Relaxed structures: I41md NbAs(103) on C2/m Al2O3(100)

3 cells of NbAs(103) on 5 of Al2O3(100), with [3-1-1] along [02-1]; the film is strained by +1.0% and −0.5% in the plane and +0.0% along its normal. The learned potential PET-MAD placed the film on the substrate, for up to three pairs of terminations. DFT then relaxed up to 6 Å on each side of the interface, with the rest of the substrate held and the rest of the film rigid, and the same atoms of each slab alone.

The interface (80 Al, 30 As, 30 Nb and 120 O atoms), relaxed in r2SCAN+rVV10:
260
Lattice="-5.8057 5.6097 0 -8.7086 -5.6097 0 0 0 48" pbc="T T F"
O -7.257 -4.471 6.55
O -13.063 -1.299 6.575
O -10.161 -1.299 6.575
O -7.258 -1.299 6.575
O -4.355 -1.299 6.575
O -10.16 1.139 6.55
O -7.257 1.139 6.55
O -4.354 1.139 6.55
O -1.451 1.139 6.55
O -7.258 4.311 6.575
Al -11.611 -0.076 6.809
Al -8.708 -0.076 6.809
Al -5.805 -0.076 6.809
Al -2.902 -0.076 6.809
Al -5.805 5.534 6.809
Al -10.159 -2.891 7.388
Al -7.256 -2.891 7.388
Al -10.159 2.719 7.388
Al -7.256 2.719 7.388
Al -4.353 2.719 7.388
O -8.708 -2.907 8.404
O -5.805 -2.907 8.404
O -8.708 2.703 8.404
O -5.805 2.703 8.404
O -2.902 2.703 8.404
O -11.611 -0.051 8.627
O -8.708 -0.051 8.627
O -5.805 -0.051 8.627
O -2.902 -0.051 8.627
O -5.805 5.559 8.627
Al -13.062 -0.087 9.594
Al -10.159 -0.087 9.594
Al -7.256 -0.087 9.594
Al -4.354 -0.087 9.594
Al -1.451 -0.087 9.594
Al -8.708 -2.812 10.285
Al -5.805 -2.812 10.285
Al -8.708 2.798 10.285
Al -5.805 2.798 10.285
Al -2.902 2.798 10.285
O -10.159 -1.645 10.378
O -7.256 -1.645 10.378
O -4.354 -1.645 10.378
O -7.256 3.965 10.378
O -4.354 3.965 10.378
O -10.159 -4.156 10.483
O -7.256 -4.156 10.483
O -10.159 1.454 10.483
O -7.256 1.454 10.483
O -4.353 1.454 10.483
O -8.709 -2.974 12.231
O -5.806 -2.974 12.231
O -8.709 2.636 12.231
O -5.806 2.636 12.231
O -2.903 2.636 12.231
O -8.709 -5.504 12.359
Al -7.257 -4.326 12.401
O -11.611 0.106 12.359
O -8.709 0.106 12.359
O -5.806 0.106 12.359
O -2.903 0.106 12.359
Al -10.16 1.284 12.401
Al -7.257 1.284 12.401
Al -4.354 1.284 12.401
Al -1.451 1.284 12.401
Al -11.611 -1.447 13.169
Al -8.709 -1.447 13.169
Al -5.806 -1.447 13.169
Al -2.903 -1.448 13.169
Al -5.806 4.162 13.169
O -10.16 -1.497 14.151
O -7.257 -1.497 14.151
O -4.354 -1.497 14.151
O -7.257 4.113 14.151
O -4.354 4.113 14.151
O -10.16 -4.204 14.26
O -7.257 -4.204 14.26
O -10.16 1.406 14.26
O -7.257 1.406 14.26
O -4.354 1.406 14.26
Al -8.709 -4.253 15.242
Al -11.611 1.357 15.242
Al -8.709 1.357 15.242
Al -5.806 1.357 15.242
Al -2.903 1.357 15.242
Al -13.063 -1.375 16.01
Al -10.16 -1.375 16.01
Al -7.257 -1.375 16.01
Al -4.354 -1.375 16.01
Al -7.257 4.235 16.01
O -11.611 -0.197 16.052
O -8.709 -0.197 16.052
O -5.806 -0.197 16.052
O -2.903 -0.197 16.052
O -5.806 5.413 16.052
O -11.611 -2.727 16.18
O -8.709 -2.727 16.18
O -5.806 -2.727 16.18
O -8.709 2.883 16.18
O -5.806 2.883 16.18
O -10.16 -1.549 17.933
O -7.257 -1.549 17.933
O -4.354 -1.549 17.933
O -7.257 4.061 17.933
O -4.354 4.061 17.933
O -10.16 -4.079 18.061
O -7.257 -4.079 18.061
Al -8.709 -2.901 18.103
Al -5.806 -2.901 18.103
O -10.16 1.531 18.061
O -7.257 1.531 18.061
O -4.354 1.531 18.061
Al -8.709 2.709 18.103
Al -5.806 2.709 18.103
Al -2.903 2.709 18.103
Al -13.063 -0.022 18.871
Al -10.16 -0.022 18.871
Al -7.257 -0.022 18.871
Al -4.354 -0.022 18.871
Al -1.451 -0.022 18.871
O -11.611 -0.072 19.853
O -8.709 -0.072 19.853
O -5.806 -0.072 19.853
O -2.903 -0.072 19.853
O -5.806 5.538 19.853
O -11.611 -2.778 19.962
O -8.709 -2.779 19.962
O -5.806 -2.779 19.962
O -8.709 2.831 19.962
O -5.806 2.831 19.962
Al -10.16 -2.828 20.944
Al -7.257 -2.828 20.944
Al -10.16 2.782 20.944
Al -7.257 2.782 20.944
Al -4.354 2.782 20.944
Al -8.709 -5.559 21.712
Al -11.611 0.05 21.712
Al -8.709 0.05 21.712
Al -5.806 0.05 21.712
Al -2.903 0.05 21.712
O -7.257 -4.381 21.753
O -10.16 1.228 21.753
O -7.257 1.228 21.753
O -4.354 1.228 21.753
O -1.451 1.228 21.753
O -13.063 -1.302 21.881
O -10.16 -1.302 21.881
O -7.257 -1.302 21.881
O -4.354 -1.302 21.881
O -7.257 4.308 21.881
O -11.611 -0.125 23.636
O -8.71 -0.121 23.637
O -5.807 -0.124 23.634
O -2.906 -0.125 23.635
O -5.81 5.482 23.631
O -11.614 -2.636 23.747
O -8.713 -2.634 23.741
O -5.809 2.967 23.74
O -5.808 -2.637 23.752
Al -10.161 -1.466 23.825
Al -7.261 -1.468 23.826
Al -4.358 -1.469 23.823
O -8.713 2.971 23.753
Al -7.259 4.137 23.821
Al -4.359 4.139 23.82
Al -8.72 -4.193 24.518
Al -11.609 1.415 24.535
Al -8.713 1.416 24.544
Al -5.807 1.414 24.53
Al -2.911 1.417 24.529
O -7.268 -4.231 25.477
O -10.163 1.368 25.512
O -7.254 1.379 25.504
O -4.359 1.385 25.505
O -1.459 1.384 25.492
O -13.075 -1.387 25.695
O -10.156 -1.376 25.708
O -7.269 -1.361 25.705
O -4.364 -1.36 25.698
O -7.256 4.23 25.698
Al -11.621 -1.403 26.694
Al -8.711 -1.388 26.728
Al -5.815 -1.383 26.708
Al -2.908 -1.386 26.696
Al -5.81 4.215 26.711
Al -10.166 -4.198 27.315
Al -7.27 -4.202 27.288
Al -7.258 1.405 27.322
Al -4.351 1.394 27.332
Al -10.181 1.405 27.351
O -8.725 -5.42 27.522
O -8.711 -2.979 27.527
O -5.831 -2.975 27.501
O -11.64 0.171 27.517
O -2.899 0.181 27.55
O -8.722 2.63 27.483
O -2.908 2.634 27.537
O -8.702 0.18 27.598
O -5.808 0.188 27.554
O -5.8 2.638 27.564
As -13.665 -0.575 30.323
As -10.774 1.304 30.311
As -7.889 3.146 30.328
As -9.815 -3.264 30.786
As -6.904 -1.389 30.788
As -4.016 0.488 30.793
Nb -8.379 0.755 31.049
Nb -5.485 2.65 31.025
Nb -11.274 -1.106 31.055
Nb -7.32 -3.894 31.503
Nb -4.422 -2.013 31.502
Nb -1.522 -0.159 31.49
As -9.568 -0.57 32.895
As -6.666 1.305 32.882
As -3.768 3.174 32.882
As -8.524 -5.223 33.433
As -5.617 -3.351 33.438
Nb -9.993 -3.075 33.437
As -2.714 -1.479 33.433
Nb -7.085 -1.201 33.439
Nb -4.186 0.67 33.439
Nb -11.85 -0.237 34.105
Nb -8.944 1.633 34.106
Nb -6.044 3.501 34.104
As -8.31 -2.478 35.391
As -5.407 -0.608 35.391
As -2.504 1.262 35.391
Nb -8.725 -4.975 36.045
Nb -5.823 -3.105 36.045
Nb -2.92 -1.235 36.045
As -10.156 0.328 36.034
As -7.253 2.198 36.034
As -4.351 4.068 36.034
Nb -10.575 -2.17 36.688
Nb -7.672 -0.3 36.688
Nb -4.769 1.57 36.688
As -7.055 -4.37 37.99
As -4.152 -2.5 37.99
As -1.249 -0.63 37.99
As -8.86 -1.623 38.573
As -5.957 0.247 38.573
As -3.054 2.117 38.573
Nb -10.367 0.593 38.655
Nb -7.465 2.463 38.655
Nb -4.562 4.333 38.655
Nb -9.272 -4.133 39.433
Nb -6.369 -2.263 39.433
Nb -3.466 -0.393 39.433
As -11.508 -0.817 40.612
As -8.605 1.053 40.612
As -5.702 2.923 40.612
Nb -9.077 -1.384 41.026
Nb -6.174 0.486 41.026
Nb -3.271 2.356 41.026
Nb -13.907 -0.297 41.304
Nb -11.004 1.573 41.304
Nb -8.102 3.443 41.304
As -7.687 -3.372 41.601
As -4.784 -1.502 41.601
As -1.881 0.368 41.601

The strained slab of I41md NbAs(103) alone (30 As and 30 Nb atoms), relaxed in r2SCAN+rVV10:
60
Lattice="-5.8057 5.6097 0 -8.7086 -5.6097 0 0 0 25.6" pbc="T T F"
As -13.713 -0.618 7.099
As -10.81 1.252 7.1
As -7.907 3.122 7.1
As -9.848 -3.272 7.662
As -6.945 -1.402 7.662
As -4.042 0.468 7.662
Nb -11.322 -1.115 7.918
Nb -8.419 0.755 7.918
Nb -5.516 2.625 7.919
Nb -7.349 -3.927 8.335
Nb -4.447 -2.057 8.335
Nb -1.544 -0.187 8.335
As -9.6 -0.592 9.759
As -6.697 1.278 9.759
As -3.794 3.148 9.759
As -8.553 -5.244 10.281
As -5.65 -3.374 10.281
Nb -10.02 -3.094 10.303
As -2.747 -1.504 10.281
Nb -7.117 -1.224 10.303
Nb -4.214 0.646 10.303
Nb -11.882 -0.257 10.969
Nb -8.979 1.613 10.969
Nb -6.076 3.483 10.969
As -8.338 -2.504 12.251
As -5.435 -0.634 12.251
As -2.532 1.236 12.251
Nb -8.754 -5.001 12.904
Nb -5.851 -3.131 12.904
Nb -2.948 -1.261 12.904
As -10.184 0.302 12.893
As -7.282 2.172 12.893
As -4.379 4.042 12.893
Nb -10.603 -2.196 13.547
Nb -7.7 -0.327 13.547
Nb -4.797 1.543 13.547
As -7.083 -4.396 14.849
As -4.18 -2.526 14.849
As -1.277 -0.656 14.849
As -8.888 -1.649 15.432
As -5.985 0.221 15.432
As -3.082 2.091 15.432
Nb -10.395 0.567 15.514
Nb -7.493 2.437 15.514
Nb -4.59 4.307 15.514
Nb -9.3 -4.159 16.292
Nb -6.397 -2.289 16.292
Nb -3.494 -0.419 16.292
As -11.536 -0.843 17.471
As -8.633 1.027 17.471
As -5.73 2.896 17.471
Nb -9.105 -1.41 17.886
Nb -6.202 0.46 17.886
Nb -3.299 2.33 17.886
Nb -13.935 -0.323 18.163
Nb -11.033 1.547 18.163
Nb -8.13 3.416 18.163
As -7.715 -3.398 18.46
As -4.812 -1.528 18.46
As -1.909 0.342 18.46
